Relaxed structures: Pa-3 PtP2(110) on Pm-3m SrTiO3(110)

1 cell of PtP2(110) on 2 of SrTiO3(110), with [001] along [1-10]; the film is strained by −3.4% and −3.4% in the plane and +2.4% along its normal. The learned potential PET-MAD placed the film on the substrate, for up to three pairs of terminations. DFT then relaxed up to 6 Å on each side of the interface, with the rest of the substrate held and the rest of the film rigid, and the same atoms of each slab alone.

The interface (42 O, 44 P, 22 Pt, 14 Sr and 14 Ti atoms), relaxed in r2SCAN+rVV10:
136
Lattice="0 5.5182 0 -7.804 0 0 0 0 56" pbc="T T F"
O -5.85 4.438 6.846
O -1.948 4.438 6.846
O -7.802 2.602 7.752
O -3.9 2.602 7.752
Sr -7.802 0.075 7.928
Sr -3.901 0.075 7.928
Ti -5.852 3.034 7.875
Ti -1.95 3.034 7.875
O -5.852 1.203 9.165
O -1.95 1.203 9.165
O -5.854 3.964 9.425
O -1.952 3.964 9.425
Ti -5.851 0.065 10.652
Ti -1.949 0.065 10.652
Sr -7.803 2.793 10.698
Sr -3.901 2.793 10.698
O -3.902 5.502 10.66
O 0 5.502 10.66
O -5.853 1.38 12.045
O -1.951 1.38 12.045
O -5.853 4.139 12.045
O -1.951 4.139 12.045
Sr -3.902 0 13.425
Sr 0 0 13.425
Ti -5.853 2.759 13.425
O -3.902 2.759 13.425
Ti -1.951 2.759 13.425
O 0 2.759 13.425
O -5.853 1.38 14.804
O -1.951 1.38 14.804
O -5.853 4.139 14.804
O -1.951 4.139 14.804
Ti -5.853 0 16.184
O -3.902 0 16.184
Ti -1.951 0 16.184
O 0 0 16.184
Sr -3.902 2.759 16.184
Sr 0 2.759 16.184
O -5.853 1.38 17.563
O -1.951 1.38 17.563
O -5.853 4.139 17.563
O -1.951 4.139 17.563
Sr -3.902 0 18.943
Sr 0 0 18.943
Ti -5.853 2.759 18.943
O -3.902 2.759 18.943
Ti -1.951 2.759 18.943
O 0 2.759 18.943
O -5.858 4.181 20.248
O -1.95 4.146 20.267
O -5.848 1.424 20.413
O -1.966 1.391 20.376
Sr -0.035 2.749 21.638
Ti -5.85 0.007 21.702
Ti -1.941 0.013 21.728
Sr -3.875 2.755 21.653
O -3.916 5.458 21.707
O -0.002 5.494 21.683
O -5.904 3.87 22.867
O -1.949 3.932 22.916
O -1.96 1.14 23.223
O -5.852 1.054 23.305
O -3.92 2.626 24.343
Ti -5.839 2.812 24.317
O -0.031 2.56 24.411
Ti -1.911 2.851 24.409
Sr -3.877 5.468 24.521
Sr -7.784 5.502 24.567
O -1.895 4.331 25.537
O -5.835 4.118 25.553
P -2.518 1.762 26.789
P -6.347 0.732 27.407
P -4.57 1.949 27.727
Pt -1.975 3.916 27.662
Pt -5.416 4.119 27.65
P -1.758 0.582 28.445
P -7.586 3.422 28.554
Pt -7.523 1.281 29.547
P -2.767 3.41 29.734
P -4.535 4.614 29.673
Pt -3.644 1.246 29.765
P -7.554 4.608 30.441
P -5.632 1.861 30.819
P -0.775 1.84 31.687
Pt -5.622 4.013 31.702
Pt -1.675 4.012 31.719
P -2.559 0.653 31.755
P -5.601 0.656 32.609
P -3.65 3.415 32.888
Pt -7.555 1.252 33.782
Pt -3.652 1.254 33.783
P -6.667 3.42 33.785
P -0.644 4.602 33.783
P -3.654 4.612 34.682
P -1.704 1.853 34.953
P -6.494 0.664 35.848
P -4.714 1.839 35.852
Pt -5.604 4.011 35.85
Pt -1.702 4.013 35.854
P -1.699 0.656 36.747
P -7.552 3.415 37.025
Pt -7.554 1.254 37.92
Pt -3.653 1.252 37.919
P -2.765 3.42 37.922
P -4.546 4.602 37.92
P -7.556 4.612 38.82
P -5.606 1.853 39.09
P -2.592 0.664 39.985
P -0.812 1.839 39.989
Pt -5.604 4.013 39.992
Pt -1.702 4.011 39.987
P -5.601 0.656 40.884
P -3.65 3.415 41.163
Pt -7.555 1.252 42.056
Pt -3.652 1.254 42.057
P -6.667 3.42 42.059
P -0.644 4.602 42.058
P -3.654 4.612 42.957
P -1.704 1.853 43.227
P -4.758 1.852 44.079
Pt -5.632 4.013 44.111
Pt -1.685 4.015 44.133
P -6.532 0.668 44.151
P -1.669 0.659 45.026
P -7.551 3.416 45.405
Pt -3.671 1.268 46.055
P -2.789 3.401 46.15
P -4.523 4.632 46.082
Pt -7.572 1.238 46.305
P -7.522 4.608 47.282
P -5.532 1.884 47.464
P -2.746 0.591 48.141
Pt -1.811 3.975 48.118
Pt -5.388 4.122 48.131
P -0.95 1.843 48.405
P -4.75 0.656 49.177

The strained slab of Pa-3 PtP2(110) alone (44 P and 22 Pt atoms), relaxed in r2SCAN+rVV10:
66
Lattice="0 5.5182 0 -7.804 0 0 0 0 35.84" pbc="T T F"
P -2.559 1.712 6.631
P -6.384 0.567 7.427
P -4.588 1.831 7.672
Pt -1.949 3.85 7.731
Pt -5.516 3.974 7.746
P -1.801 0.58 8.39
P -7.611 3.346 8.553
Pt -7.554 1.215 9.541
P -4.547 4.604 9.678
Pt -3.664 1.219 9.755
P -2.82 3.378 9.756
P -7.583 4.557 10.432
P -5.662 1.813 10.809
P -0.798 1.801 11.685
Pt -5.652 3.972 11.705
Pt -1.703 3.979 11.722
P -2.583 0.626 11.757
P -5.627 0.62 12.611
P -3.676 3.379 12.89
Pt -7.581 1.215 13.783
Pt -3.678 1.217 13.784
P -6.694 3.383 13.786
P -0.67 4.566 13.785
P -3.68 4.575 14.684
P -1.73 1.817 14.955
P -6.52 0.627 15.85
P -4.74 1.802 15.854
Pt -5.63 3.974 15.852
Pt -1.728 3.977 15.856
P -1.725 0.62 16.748
P -7.578 3.379 17.027
Pt -7.58 1.217 17.921
Pt -3.679 1.215 17.92
P -2.792 3.383 17.924
P -4.572 4.566 17.922
P -7.582 4.575 18.821
P -5.632 1.817 19.092
P -2.618 0.627 19.987
P -0.838 1.802 19.991
Pt -5.63 3.977 19.993
Pt -1.728 3.974 19.989
P -5.627 0.62 20.885
P -3.676 3.379 21.164
Pt -7.581 1.215 22.058
Pt -3.678 1.217 22.058
P -6.694 3.383 22.061
P -0.67 4.566 22.059
P -3.68 4.575 22.958
P -1.73 1.817 23.229
P -4.784 1.815 24.081
Pt -5.658 3.977 24.113
Pt -1.711 3.978 24.135
P -6.559 0.632 24.152
P -1.695 0.622 25.028
P -7.577 3.38 25.406
Pt -3.697 1.231 26.057
P -4.549 4.595 26.084
P -2.815 3.364 26.151
Pt -7.598 1.202 26.306
P -7.548 4.571 27.284
P -5.558 1.847 27.466
P -2.772 0.555 28.143
Pt -1.837 3.939 28.12
Pt -5.415 4.086 28.133
P -0.976 1.807 28.407
P -4.777 0.62 29.179
